Relaxed structures: amorphous Zr67La25Ta8 oxide

A learned potential made each cell by melting and quenching, and DFT then relaxed it at 0 K.

A cell of the glass, with its volume free (La9O67Ta3Zr23), relaxed in r2SCAN+rVV10:
102
Lattice="11.1235 0 0 0 11.1235 0 0 0 11.1235" pbc="T T T"
O 3.996 4.288 0.191
Zr 2.984 0.719 0.321
Zr 5.575 2.991 0.319
O 10.195 5.601 0.449
Ta 9.837 9.803 0.774
Zr 6.634 10.04 0.787
O 1.856 2.534 0.864
O 6.117 8.148 0.904
O 4.554 10.401 0.966
O 10.377 3.133 1.315
O 1.635 5.175 1.321
O 3.539 7.475 1.296
O 7.109 2.387 1.531
O 9.817 0.402 1.65
O 7.497 5.843 1.61
O 0.047 8.742 1.603
O 4.308 1.891 1.758
O 8.352 9.351 2.018
O 2.336 0.132 2.146
Zr 3.144 4.009 2.106
O 5.288 4.206 2.232
La 5.536 6.642 2.579
O 6.455 11.034 2.577
La 9.494 5.331 2.657
La 0.483 1.605 2.768
Zr 4.312 0.041 2.917
La 1.992 7.823 2.924
Zr 6.411 2.893 3.443
Zr 8.354 10.779 3.597
O 2.389 2.919 3.741
O 3.311 5.634 3.719
O 3.907 9.27 3.717
O 0.243 6.561 3.895
O 7.893 4.064 4.023
O 10.562 3.571 4.062
O 10.332 11.072 4.128
O 5.238 1.246 4.405
O 7.905 1.556 4.524
O 8.849 7.206 4.623
O 2.73 0.294 4.826
O 1.123 9.096 4.793
O 5.143 3.731 4.874
O 5.926 6.785 4.89
La 1.234 4.723 5.011
O 7.405 10.198 5.16
Zr 3.618 2.245 5.404
Zr 9.169 3.062 5.444
Zr 10.609 7.77 5.429
Ta 3.226 9.62 5.514
Zr 4.472 5.515 5.76
O 3.245 7.702 5.841
Zr 0.296 10.897 5.86
Zr 6.602 0.707 6.139
O 10.707 1.704 6.06
Zr 7.553 6.663 6.121
O 3.057 4.033 6.203
O 10.059 9.55 6.315
O 4.848 10.203 6.306
O 8.763 4.892 6.375
O 0.65 6.501 6.657
O 4.944 1.749 7.022
O 2.27 1.752 7.016
O 7.748 2.363 7.009
O 10.961 3.942 7.003
O 6.194 5.277 6.951
O 1.964 9.88 7.036
O 9.463 7.228 7.266
O 3.61 5.998 7.622
O 7.041 7.952 7.648
Ta 10.177 5.514 7.836
Zr 2.288 7.527 7.754
O 7.094 10.8 7.816
O 11.061 0.213 7.99
Zr 0.54 2.226 7.988
Zr 5.685 9.317 8.025
Zr 7.032 3.86 8.14
La 9.168 9.585 8.491
Zr 3.649 2.277 8.585
O 3.724 8.839 8.563
O 0.616 8.384 8.745
O 5.046 3.81 8.84
O 8.552 5.136 8.873
Zr 1.409 10.258 9.092
O 2.278 3.691 9.15
O 0.189 5.472 9.306
O 2.124 1.042 9.497
Zr 3.795 5.327 9.567
O 10.681 2.708 9.698
O 2.59 6.953 9.832
O 5.263 6.638 10.047
O 5.83 9.561 9.971
O 7.165 3.239 10.117
O 4.586 1.543 10.299
O 10.903 10.407 10.393
O 9.294 8.297 10.601
La 7.663 6.568 10.682
Zr 4.174 8.411 10.777
O 2.483 9.815 10.758
O 8.219 10.748 10.791
La 0.507 7.276 10.885
La 8.9 1.918 11.087
Zr 0.492 3.982 11.103

A cell of the glass, with its volume free (La9O67Ta3Zr23), relaxed in r2SCAN+rVV10:
102
Lattice="11.0746 0 0 0 11.0746 0 0 0 11.0746" pbc="T T T"
O 7.322 0.208 0.104
O 3.079 8.149 0.146
Ta 5.252 0.609 0.167
O 8.68 5.385 0.201
La 4.182 4.015 0.32
O 0.425 1.065 0.449
O 8.391 8.482 0.454
O 9.239 2.613 0.891
Zr 4.969 7.876 0.85
O 5.48 9.875 0.983
O 9.656 10.636 1.084
O 2.191 3.082 1.377
O 6.575 3.791 1.413
O 11.023 5.223 1.382
O 0.474 9.047 1.415
O 4.474 5.974 1.478
Zr 0.082 3.225 1.587
O 4.707 1.628 1.834
La 1.722 6.97 1.987
Ta 0.3 10.845 1.999
O 6.549 7.537 2.234
O 2.313 10.874 2.203
La 8.666 6.351 2.374
La 7.575 9.933 2.411
Zr 2.741 1.782 2.842
O 4.013 7.976 2.855
O 0.588 1.578 2.969
O 7.659 1.09 3.095
Zr 6.378 2.65 3.139
Zr 5.304 6.287 3.413
O 10.633 3.85 3.577
O 4.914 4.218 3.612
O 10.693 6.904 3.582
Zr 3.371 9.699 3.591
O 5.454 10.355 3.632
O 10.426 10.529 3.651
O 2.198 5.602 3.812
O 7.913 3.553 4.03
O 1.658 8.66 4.026
O 7.178 5.981 4.188
O 8.644 8.589 4.294
La 9.481 1.811 4.447
O 2.413 2.976 4.432
O 3.333 0.569 4.479
Zr 0.401 5.321 4.719
Zr 10.766 8.778 4.802
O 5.64 1.898 5.027
Zr 3.584 4.462 5.232
O 4.432 6.399 5.265
Ta 5.251 0.067 5.361
O 4.054 9.458 5.578
Zr 7.836 4.721 5.706
O 6.946 10.566 5.97
O 0.169 7.135 6.062
O 9.946 4.723 6.158
La 2.624 7.7 6.225
Zr 7.821 8.733 6.184
O 0.912 9.922 6.245
La 1.982 1.519 6.263
O 1.865 5.113 6.259
O 10.565 1.266 6.506
O 8.179 2.778 6.647
O 6.122 4.584 6.694
O 8.067 6.652 6.703
O 9.625 9.146 6.76
O 3.651 3.403 6.975
O 4.369 0.624 7.135
Zr 9.996 6.434 7.579
La 5.928 2.611 7.847
Zr 9.812 2.803 7.895
Zr 10.907 10.46 7.874
O 0.902 3.045 7.983
O 6.937 8.68 8.024
O 3.486 6.318 8.07
La 5.848 6.475 8.193
Zr 2.343 4.554 8.308
O 1.805 0.42 8.388
O 3.193 8.775 8.357
O 0.744 5.999 8.591
O 9.476 4.692 8.709
Zr 3.67 10.611 8.703
O 10.538 1.176 9.103
O 0.615 9.138 9.2
O 8.258 2.354 9.375
O 9.573 7.264 9.363
O 9.147 10.126 9.449
O 3.07 3 9.513
O 5.564 10.63 9.469
O 6.15 4.606 9.567
Zr 2.184 7.401 9.613
Zr 1.441 1.895 9.861
Zr 7.196 9.358 9.922
O 6.001 7.684 10.237
O 2.638 5.501 10.3
O 5.749 2.213 10.397
Zr 10.584 5.444 10.408
O 0.287 3.529 10.48
O 3.432 0.507 10.553
Zr 9.234 0.987 10.719
Zr 10.26 8.756 10.726
Zr 7.581 3.804 10.768
O 0.515 7.158 10.932

A cell of the glass, with its volume free (La8O65Ta2Zr24), relaxed in r2SCAN+rVV10:
99
Lattice="11.1138 0 0 0 11.1138 0 0 0 11.1138" pbc="T T T"
Zr 8.093 6.73 0.037
O 10.479 2.387 0.067
O 0.78 7.668 0.091
La 5.35 9.415 0.187
O 2.922 9.065 0.256
Zr 8.574 3.146 0.35
La 0.179 5.21 0.808
Ta 10.276 8.839 0.797
O 8.426 1.105 1.013
O 6.727 3.678 1.127
La 4.903 5.349 1.069
O 2.505 6.064 1.18
O 9.662 6.979 1.312
O 5.782 0.788 1.636
Ta 2.403 7.888 1.647
O 1.786 0.8 1.66
O 9.359 4.296 1.847
O 7.058 6.359 1.927
O 4.462 7.703 1.876
O 4.177 3.098 1.96
O 9.327 9.88 2.03
La 10.631 0.997 2.063
O 6.716 9.221 2.216
O 0.923 3.485 2.257
O 0.581 8.639 2.316
Zr 7.508 11.064 2.47
Zr 2.524 2.328 2.691
Zr 7.837 4.744 3.12
O 0.293 5.953 3.246
Zr 5.598 2.347 3.307
O 7.67 2.542 3.309
Zr 5.987 7.646 3.322
O 5.877 4.406 3.529
O 2.485 8.08 3.622
O 8.849 0.203 4.083
O 3.751 1.19 4.064
O 6.351 0.499 4.203
O 10.675 2.245 4.2
Zr 0.236 4.144 4.214
O 4.516 6.364 4.249
Zr 0.468 7.688 4.223
O 2.174 3.332 4.493
O 4.987 8.974 4.509
O 7.17 6.332 4.595
O 9.161 4.323 4.652
Zr 8.764 2.21 5.003
Zr 4.846 10.873 5.22
O 5.16 2.9 5.291
Zr 3.522 7.687 5.445
O 0.06 9.527 5.361
Zr 5.35 4.958 5.596
O 10.107 7.021 5.595
O 1.649 6.834 5.728
Zr 9.312 10.169 5.724
O 7.917 8.695 5.941
O 1.544 0.851 6.021
Zr 3.228 2.471 6.048
O 9.796 0.953 6.346
O 0.403 4.229 6.323
Zr 8.182 6.696 6.348
O 3.179 9.587 6.362
O 7.809 2.761 6.647
O 3.768 4.356 6.774
O 4.79 6.854 6.772
O 4.177 0.877 6.908
O 5.98 10.304 6.884
Zr 1.229 10.219 7.019
Zr 0.249 2.151 7.113
O 6.743 5.174 7.163
Zr 0.173 6.153 7.185
O 9.392 5.553 7.606
O 0.655 8.193 7.827
O 9.126 10.077 7.784
O 2.097 2.562 7.867
Zr 7.268 9.359 8.134
Zr 8.26 3.86 8.212
Zr 4.29 10.396 8.199
O 7.446 7.343 8.264
O 0.401 0.444 8.393
O 9.976 2.824 8.413
Zr 5.501 6.552 8.722
O 2.373 9.861 8.8
O 5.262 8.771 8.903
La 2.877 4.392 9.008
O 0.964 5.876 9.063
O 3.473 6.839 9.267
Zr 1.82 7.889 9.472
La 9.298 0.54 9.574
O 7.589 2.56 9.7
O 5.162 4.751 9.733
O 7.112 10.588 9.717
O 4.295 0.187 9.99
O 8.698 5.008 10.317
La 1.894 0.731 10.371
O 3.086 2.732 10.601
O 8.908 8.512 10.561
O 6.129 7.095 10.711
La 5.387 2.136 10.796
O 10.958 10.452 11.063

A cell of the glass, with its volume free (La9O67Ta3Zr23), relaxed in r2SCAN+rVV10:
102
Lattice="11.059 0 0 0 11.059 0 0 0 11.059" pbc="T T T"
O 9.122 4.671 0.394
O 8.778 10.585 0.424
O 1.67 6.978 0.581
O 2.811 9.96 0.598
Zr 7.748 1.472 0.736
O 6.653 3.146 0.687
O 7.784 8.134 0.715
Ta 1.865 2.494 0.869
Zr 3.471 8.045 1.108
O 5.42 8.835 1.101
O 6.993 5.875 1.239
O 0.53 0.967 1.311
O 2.681 4.339 1.407
Zr 9.653 8.856 1.368
O 3.224 1.348 1.651
La 11.022 5.188 1.746
O 6.356 0.309 1.765
Zr 7.599 4.25 2.336
O 8.718 2.171 2.415
O 10.494 7.273 2.418
Zr 6.545 7.588 2.37
Zr 1.908 10.598 2.415
O 0.894 3.016 2.592
O 4.39 7.121 2.627
O 10.892 10.026 2.575
O 2.337 8.635 2.73
Zr 4.877 1.139 2.954
O 8.28 8.71 3.049
Zr 10.393 1.177 3.137
O 6.161 3.171 3.412
La 4.175 4.81 3.402
O 9.264 4.682 3.471
O 6.556 5.819 3.605
O 3.84 10.565 3.637
O 1.242 0.682 4.029
O 3.607 2.383 4.032
Zr 3.59 8.392 4.414
O 5.87 8.359 4.361
O 9.486 0.059 4.53
La 10.397 8.148 4.504
Zr 1.728 2.74 4.597
La 7.375 10.207 4.691
O 5.843 0.979 4.819
O 10.651 2.59 4.829
O 2.239 4.595 4.989
O 3.946 6.514 5.028
O 1.627 8.351 5.097
Zr 9.48 4.164 5.543
Zr 6.566 6.643 5.489
Zr 6.455 2.903 5.579
O 7.555 4.723 5.798
O 4.832 4.041 5.873
O 10.497 5.999 5.948
O 8.139 7.845 5.863
La 3.986 0.526 6.341
O 8.342 2.195 6.268
O 3.613 9.298 6.394
La 10.731 0.754 6.538
O 1.969 1.883 6.502
O 10.773 9.492 6.46
Zr 3.435 5.315 6.675
O 5.343 6.544 7.008
O 7.324 10.451 7.012
O 1.919 6.67 7.117
Zr 1.603 8.775 7.071
O 5.887 2.019 7.38
O 10.347 3.937 7.407
Ta 0.25 5.648 7.709
O 1.744 4.245 7.798
La 8.898 8.783 7.873
O 1.62 10.644 8.04
Zr 7.602 1.091 8.051
O 0.015 7.751 8.306
O 3.683 1.128 8.586
Zr 2.012 2.334 8.595
O 9.416 11.057 8.606
O 11.045 1.963 8.753
O 3.968 5.128 8.753
O 9.598 5.656 8.95
O 8.006 2.991 8.962
La 5.054 7.389 9.015
O 2.443 8.472 9.299
O 7.241 8.369 9.427
La 5.702 3.537 9.505
Zr 9.778 3.611 9.55
O 6.678 5.623 9.531
O 1.051 5.917 9.556
O 4.889 9.78 9.72
Zr 2.998 10.525 9.678
O 6.854 0.683 9.978
Ta 0.739 7.806 10.15
Zr 10.649 0.475 10.263
O 1.714 1.08 10.33
O 3.178 3.132 10.304
Zr 2.704 5.141 10.474
Zr 8.156 6.342 10.601
O 0.184 9.582 10.729
O 0.672 3.648 10.833
Zr 6.659 9.779 10.832
O 9.521 1.983 10.871
O 10.041 7.386 10.891
O 4.122 6.47 10.986

A cell of the glass, with its volume free (La9O67Ta3Zr23), relaxed in r2SCAN+rVV10:
102
Lattice="11.1745 0 0 0 11.1745 0 0 0 11.1745" pbc="T T T"
Ta 7.451 4.48 0.204
O 4.199 0.473 0.417
O 0.344 2.953 0.522
O 5.972 3.314 0.498
O 2.204 8.55 0.462
O 10.434 8.707 0.588
O 0.151 5.711 0.72
O 7.13 8.687 0.713
O 8.48 6.162 0.783
Zr 8.738 10.115 0.887
Zr 2.027 1.783 1.053
O 7.402 0.592 1.211
O 8.869 3.437 1.197
La 4.39 9.394 1.346
Zr 1.921 6.713 1.448
Zr 5.377 1.627 1.605
O 10 0.497 1.805
O 3.762 6.881 2.134
O 3.674 2.523 2.226
Zr 10.945 4.114 2.17
Zr 7.571 7.343 2.342
O 1.746 4.871 2.489
Zr 8.39 1.864 2.603
O 6.437 5.748 2.688
O 8.759 9.102 2.711
O 2.017 0.281 2.772
O 5.141 0.042 2.987
O 1.01 2.51 2.984
O 5.911 8.345 2.983
O 6.608 2.393 3.25
O 1.073 7.526 3.165
O 9.91 5.592 3.32
O 3.304 9.239 3.435
Zr 0.092 0.512 3.456
O 9.802 3.004 3.607
Zr 4.914 6.597 3.719
Zr 2.748 3.611 3.762
O 8.764 0.564 4.161
O 0.358 9.824 4.225
Zr 3.569 0.073 4.296
O 4.373 4.689 4.377
La 10.149 7.831 4.407
La 6.95 10.058 4.427
O 7.913 7.403 4.513
Ta 2.035 8.458 4.545
O 3.481 1.989 5.02
Zr 9.325 4.521 5.03
O 3.097 7.011 5.15
O 1.879 4.367 5.437
O 0.036 0.947 5.459
O 5.593 7.486 5.549
O 4.912 10.259 5.461
La 5.67 3.166 5.716
O 7.454 4.867 5.725
O 2.428 10.068 5.71
Zr 9.029 1.097 6.149
O 6.951 1.22 6.148
O 10.278 5.857 6.071
O 0.717 8.154 6.136
O 9.666 2.984 6.316
Zr 7.319 6.803 6.391
O 9.619 10.288 6.353
Zr 0.534 10.309 6.594
Zr 3.046 5.486 6.728
La 0.927 2.713 6.82
O 6.986 9.736 6.855
Zr 4.924 8.867 7.002
O 8.984 7.795 7.074
O 4.946 4.888 7.217
O 1.335 0.551 7.741
Zr 10.91 7.035 7.75
O 1.381 5.887 7.785
O 3.532 7.46 7.911
Zr 6.432 0.351 8.034
O 6.283 7.554 8.044
O 2.756 3.767 8.07
O 8.554 0.678 8.166
O 4.688 10.461 8.189
Zr 8.785 9.62 8.259
O 10.898 9.327 8.355
O 5.318 1.981 8.465
O 11.118 2.798 8.876
La 3.121 0.7 9.236
O 10.192 5.753 9.187
O 2.279 9.584 9.255
O 7.076 10.036 9.446
La 4.723 4.034 9.46
Ta 2.853 7.798 9.695
O 8.682 7.999 9.663
O 0.737 7.557 9.78
O 7.989 3.689 9.85
La 1.146 4.468 9.856
Zr 6.634 7.878 10.013
La 9.707 1.923 10.252
O 4.612 8.296 10.345
O 9.733 10.672 10.306
Zr 0.49 9.708 10.382
O 6.336 5.841 10.47
O 2.848 6.076 10.647
O 2.902 2.768 10.662
Zr 10.029 6.902 10.816
O 1.301 0.316 10.983

A cell of the glass, with its volume free (La8O63Ta2Zr23), relaxed in r2SCAN+rVV10:
96
Lattice="10.798 0 0 0 10.798 0 0 0 10.798" pbc="T T T"
Zr 8.643 1.767 0.01
O 10.104 8.335 0.147
O 8.211 5.481 0.206
O 10.38 2.779 0.309
O 5.045 5.007 0.358
O 3.011 7.651 0.538
Zr 6.701 4.249 1.212
O 3.139 2.692 1.285
Zr 9.99 4.75 1.278
O 4.086 0.173 1.529
O 8.096 0.628 1.549
Zr 1.038 1.743 1.501
Zr 6.288 10.414 1.466
La 3.093 5.239 1.614
Zr 10.036 9.73 1.732
O 1.355 9.93 1.749
O 0.76 6.414 1.793
O 8.506 3.398 1.936
O 5.44 8.596 1.851
Zr 3.161 9.12 1.948
O 0.795 3.738 2.326
O 8.167 8.935 2.409
O 6.342 5.953 2.45
O 5.721 3.101 2.603
O 10.405 0.79 2.754
Zr 4.154 1.803 3.031
O 9.368 5.848 3.148
O 3.291 7.371 3.237
O 5.947 0.518 3.292
O 2.044 1.596 3.335
Zr 6.949 7.634 3.289
O 10.757 8.685 3.521
Ta 0.127 6.808 3.61
O 3.423 3.854 3.736
La 8.43 1.88 3.776
O 3.299 9.86 3.989
Zr 1.483 3.593 4.247
O 1.441 5.709 4.519
O 5.747 8.679 4.558
La 5.403 4.614 4.717
La 1.06 10.704 4.805
O 10.241 3.722 4.944
Ta 3.725 8.126 4.925
O 7.342 6.514 4.994
O 4.408 1.538 5.051
O 7.478 3.639 5.184
O 7.64 0.143 5.264
Zr 5.665 10.732 5.27
O 10.189 6.814 5.501
Zr 8.808 5.155 5.582
O 1.518 2.229 5.717
O 9.989 1.089 5.844
O 4.5 6.616 5.76
O 2.103 8.116 5.979
O 4.431 9.465 6.451
O 4.696 3.898 6.814
Zr 1.008 6.342 6.827
Zr 10.667 2.844 6.925
Zr 8.457 0.488 7.113
La 3.333 1.913 7.132
O 2.04 4.629 7.105
La 6.408 7.398 7.085
O 1.873 10.547 7.207
O 6.084 1.011 7.263
O 10.219 4.878 7.308
O 7.794 5.363 7.423
O 8.803 2.466 7.711
O 7.374 9.494 7.675
Zr 3.055 9.018 7.99
O 9.961 10.14 8.04
La 6.551 3.415 8.074
O 0.985 2.036 8.34
O 2.501 6.989 8.287
O 10.684 7.172 8.44
Zr 3.52 5.031 8.546
O 5.31 5.901 8.61
O 3.86 0.208 8.884
O 4.947 8.633 8.906
Zr 5.936 10.476 8.911
Zr 0.81 0.144 9.034
Zr 9.19 5.853 9.016
O 7.947 7.409 9.104
O 7.973 0.531 9.247
O 4.017 3.053 9.196
O 1.673 9.147 9.501
Zr 8.829 9.23 9.512
O 2.394 5.343 10.216
Zr 1.245 7.146 10.23
O 7.197 3.104 10.323
O 10.684 5.454 10.321
Zr 3.82 1.559 10.538
O 7.022 9.367 10.549
O 5.76 0.847 10.636
O 1.876 0.984 10.617
La 5.834 7.181 10.611
O 10.096 0.078 10.665
